Relaxed structures from a DFT study of the etch step (*Si)SiF3 + HF(g) + NH3(g) → *SiH + NH3(g) + SiF4(g) (HF breaking the last Si-Si back bond, with NH3 as the proton's relay; once the site has reacted with 2 HF) on Si(111), with one H on each top Si atom

They can include metastable forms and reference structures, such as a clean host or a free molecule. Learned potentials proposed many of the starting structures, and made any amorphous part.

A slab (F4H23NSi54), relaxed in r2SCAN+rVV10 with the first 27 atoms held:
82
Lattice="11.531 0 0 -5.7655 9.9861 0 0 0 27.5" pbc="T T F"
H 1.922 1.11 6
H 5.765 1.11 6
H 9.609 1.11 6
H 0 4.438 6
H 3.844 4.438 6
H 7.687 4.438 6
H -1.922 7.767 6
H 1.922 7.767 6
H 5.766 7.767 6
Si 1.922 1.11 7.496
Si 5.765 1.11 7.496
Si 9.609 1.11 7.496
Si 0 4.438 7.496
Si 3.844 4.438 7.496
Si 7.687 4.438 7.496
Si -1.922 7.767 7.496
Si 1.922 7.767 7.496
Si 5.766 7.767 7.496
Si 0 0 8.28
Si 3.844 0 8.28
Si 7.687 0 8.28
Si -1.922 3.329 8.28
Si 1.922 3.329 8.28
Si 5.766 3.329 8.28
Si -3.844 6.657 8.28
Si 0 6.657 8.28
Si 3.844 6.657 8.28
Si 1.915 3.334 10.639
Si 5.774 3.335 10.645
Si 9.61 3.314 10.621
Si -3.817 6.673 10.6
Si -0.02 6.67 10.604
Si 3.845 6.654 10.628
Si 1.924 9.974 10.631
Si 5.76 9.974 10.629
Si 3.846 0.06 10.675
Si 0 2.205 11.409
Si 7.693 2.205 11.415
Si -1.921 5.535 11.387
Si 1.891 5.562 11.369
Si 5.804 5.569 11.366
Si -3.835 8.878 11.401
Si -0.007 8.876 11.413
Si 3.841 8.862 11.433
Si 3.841 2.302 11.547
Si -1.924 5.487 13.724
Si 1.802 5.53 13.695
Si 5.881 5.521 13.691
Si -3.875 8.766 13.74
Si -0.011 2.161 13.752
Si 7.701 2.162 13.762
Si 0.023 8.775 13.758
Si 3.834 8.821 13.791
Si 3.837 2.065 13.969
H 4.693 4.714 14.024
H 2.99 4.741 14.077
Si 1.848 0.956 14.538
Si 5.831 0.974 14.532
Si -0.042 4.379 14.514
Si 7.726 4.379 14.52
Si -1.927 7.697 14.499
Si 5.743 7.684 14.538
Si 9.614 1.054 14.552
Si 1.93 7.684 14.555
H 1.743 0.916 16.029
H 5.927 0.983 16.013
H 9.651 1.106 16.039
Si 3.821 3.227 16.012
H -0.086 4.43 16.003
H 7.756 4.43 16.01
H 1.898 7.632 16.043
H -1.945 7.687 15.999
H 5.787 7.682 16.031
F 2.526 4.041 16.428
F 5.044 4.154 16.409
F 3.876 2.064 17.108
F 2.074 9.863 17.343
H -0.743 8.72 17.625
H 1.164 9.699 17.687
H 4.899 0.3 18.062
N -0.305 9.448 18.179
H -0.364 9.168 19.15

A slab (F4H23NSi54), relaxed in r2SCAN+rVV10 with the first 27 atoms held:
82
Lattice="11.531 0 0 -5.7655 9.9861 0 0 0 27.5" pbc="T T F"
H 1.922 1.11 6
H 5.765 1.11 6
H 9.609 1.11 6
H 0 4.438 6
H 3.844 4.438 6
H 7.687 4.438 6
H -1.922 7.767 6
H 1.922 7.767 6
H 5.766 7.767 6
Si 1.922 1.11 7.496
Si 5.765 1.11 7.496
Si 9.609 1.11 7.496
Si 0 4.438 7.496
Si 3.844 4.438 7.496
Si 7.687 4.438 7.496
Si -1.922 7.767 7.496
Si 1.922 7.767 7.496
Si 5.766 7.767 7.496
Si 0 0 8.28
Si 3.844 0 8.28
Si 7.687 0 8.28
Si -1.922 3.329 8.28
Si 1.922 3.329 8.28
Si 5.766 3.329 8.28
Si -3.844 6.657 8.28
Si 0 6.657 8.28
Si 3.844 6.657 8.28
Si 1.916 3.333 10.649
Si 5.776 3.333 10.646
Si 9.605 3.311 10.627
Si -3.807 6.681 10.592
Si -0.011 6.659 10.608
Si 3.846 6.65 10.625
Si 1.92 9.982 10.628
Si 5.761 9.979 10.628
Si 3.841 0.062 10.671
Si 5.816 5.574 11.336
Si -0.003 2.207 11.423
Si 7.689 2.205 11.442
Si -1.921 5.534 11.385
Si 1.903 5.558 11.402
Si -3.838 8.881 11.404
Si -0.012 8.872 11.385
Si 3.839 8.863 11.411
Si 3.843 2.3 11.554
Si 5.869 5.509 13.649
Si -1.95 5.492 13.72
Si 1.781 5.547 13.742
Si -3.889 8.762 13.745
Si -0.011 8.788 13.717
Si -0.01 2.168 13.773
Si 7.692 2.165 13.801
Si 3.83 8.826 13.759
H 4.679 4.676 13.902
Si 3.833 2.073 13.984
H 2.978 4.806 14.202
Si 5.817 0.961 14.544
Si -0.077 4.389 14.532
Si 7.7 4.392 14.534
Si -1.938 7.698 14.5
Si 1.903 7.731 14.526
Si 5.719 7.665 14.517
Si 1.849 0.951 14.553
Si 9.615 1.046 14.55
H 5.904 0.843 16.024
H 1.765 0.907 16.046
H 9.653 1.028 16.039
Si 3.715 3.308 15.986
H -0.164 4.449 16.017
H 7.695 4.501 16.016
H -1.92 7.709 15.997
H 5.749 7.655 16.01
H 1.873 7.757 16.022
F 4.691 4.508 16.33
F 2.275 3.807 16.43
F 4.049 2.223 17.112
F 7.768 2.31 17.325
H 7.2 1.731 17.886
H 5.29 1.124 18.468
H 0.553 9.838 18.49
N 6.229 0.834 18.72
H 6.329 0.926 19.723

A slab (F4H23NSi54), relaxed in r2SCAN+rVV10 with the first 27 atoms held:
82
Lattice="11.531 0 0 -5.7655 9.9861 0 0 0 27.5" pbc="T T F"
H 1.922 1.11 6
H 5.765 1.11 6
H 9.609 1.11 6
H 0 4.438 6
H 3.844 4.438 6
H 7.687 4.438 6
H -1.922 7.767 6
H 1.922 7.767 6
H 5.766 7.767 6
Si 1.922 1.11 7.496
Si 5.765 1.11 7.496
Si 9.609 1.11 7.496
Si 0 4.438 7.496
Si 3.844 4.438 7.496
Si 7.687 4.438 7.496
Si -1.922 7.767 7.496
Si 1.922 7.767 7.496
Si 5.766 7.767 7.496
Si 0 0 8.28
Si 3.844 0 8.28
Si 7.687 0 8.28
Si -1.922 3.329 8.28
Si 1.922 3.329 8.28
Si 5.766 3.329 8.28
Si -3.844 6.657 8.28
Si 0 6.657 8.28
Si 3.844 6.657 8.28
Si 1.918 3.335 10.64
Si 5.773 3.334 10.648
Si 9.609 3.311 10.621
Si -3.829 6.663 10.608
Si -0.035 6.686 10.596
Si 3.841 6.651 10.625
Si 1.92 9.973 10.633
Si 5.767 9.976 10.624
Si 3.856 0.058 10.677
Si 1.871 5.574 11.336
Si 0.002 2.205 11.408
Si 7.691 2.204 11.421
Si -1.92 5.532 11.38
Si 5.788 5.56 11.396
Si -3.828 8.877 11.388
Si -0.003 8.877 11.447
Si 3.848 8.864 11.411
Si 3.846 2.298 11.554
Si 1.827 5.517 13.649
Si -1.899 5.489 13.713
Si 5.906 5.545 13.734
Si -3.832 8.783 13.721
Si -0.002 2.163 13.754
Si 7.691 2.164 13.769
Si 0.048 8.757 13.806
Si 3.855 8.816 13.759
H 3.007 4.668 13.898
Si 3.859 2.079 13.984
H 4.708 4.798 14.178
Si 1.868 0.968 14.532
Si 9.614 1.047 14.524
Si -0.011 4.383 14.504
Si 7.762 4.384 14.525
Si -1.916 7.685 14.517
Si 5.783 7.727 14.527
Si 5.839 0.961 14.579
Si 1.981 7.657 14.552
H 1.729 0.893 16.019
H 9.623 1.062 16.019
Si 3.958 3.321 15.982
H -0.011 4.431 15.996
H 7.847 4.444 16.011
H -1.999 7.639 16.004
H 2.02 7.609 16.037
H 5.815 7.747 16.022
H 5.928 0.984 16.066
F 2.951 4.499 16.318
F 5.383 3.855 16.432
F 3.626 2.235 17.105
F 0.095 8.618 17.273
H -2.805 9.542 17.593
H -0.739 8.972 17.669
N -2.055 9.538 18.276
H 3.834 0.514 18.568
H -2.372 9.001 19.074

A slab (H20Si53), relaxed in r2SCAN+rVV10 with the first 27 atoms held:
73
Lattice="11.531 0 0 -5.7655 9.9861 0 0 0 27.5" pbc="T T F"
H 1.922 1.11 6
H 5.765 1.11 6
H 9.609 1.11 6
H 0 4.438 6
H 3.844 4.438 6
H 7.687 4.438 6
H -1.922 7.767 6
H 1.922 7.767 6
H 5.766 7.767 6
Si 1.922 1.11 7.496
Si 5.765 1.11 7.496
Si 9.609 1.11 7.496
Si 0 4.438 7.496
Si 3.844 4.438 7.496
Si 7.687 4.438 7.496
Si -1.922 7.767 7.496
Si 1.922 7.767 7.496
Si 5.766 7.767 7.496
Si 0 0 8.28
Si 3.844 0 8.28
Si 7.687 0 8.28
Si -1.922 3.329 8.28
Si 1.922 3.329 8.28
Si 5.766 3.329 8.28
Si -3.844 6.657 8.28
Si 0 6.657 8.28
Si 3.844 6.657 8.28
Si 0 0.002 10.629
Si 3.846 -0.001 10.623
Si 7.689 0 10.629
Si 1.923 3.327 10.634
Si 5.766 3.329 10.635
Si 9.608 3.328 10.629
Si 0.002 6.654 10.625
Si 3.842 6.658 10.635
Si 7.684 6.658 10.625
Si 0 2.219 11.418
Si 3.847 2.215 11.419
Si 7.688 2.218 11.418
Si -1.924 5.549 11.407
Si 1.922 5.545 11.422
Si 5.764 5.549 11.423
Si -3.841 8.878 11.408
Si 0.002 8.873 11.408
Si 3.845 8.877 11.418
Si 3.857 2.091 13.763
Si -0.001 2.224 13.769
Si 7.687 2.217 13.769
Si -1.935 5.551 13.753
Si 1.804 5.604 13.769
Si 5.874 5.625 13.77
Si -3.833 8.892 13.755
Si 0.006 8.866 13.755
Si 3.848 8.877 13.769
H 3.892 3.441 14.347
H 2.948 4.906 14.378
H 4.694 4.989 14.379
Si 1.908 1.094 14.539
Si 5.792 1.066 14.536
Si 9.611 1.11 14.528
Si -0.053 4.441 14.535
Si 7.715 4.434 14.539
Si -1.92 7.768 14.523
Si 1.913 7.793 14.538
Si 5.796 7.815 14.537
H 1.91 1.078 16.034
H 5.787 1.059 16.031
H 9.61 1.109 16.024
H -0.059 4.448 16.03
H 7.733 4.442 16.034
H -1.92 7.766 16.018
H 1.9 7.801 16.033
H 5.804 7.816 16.032
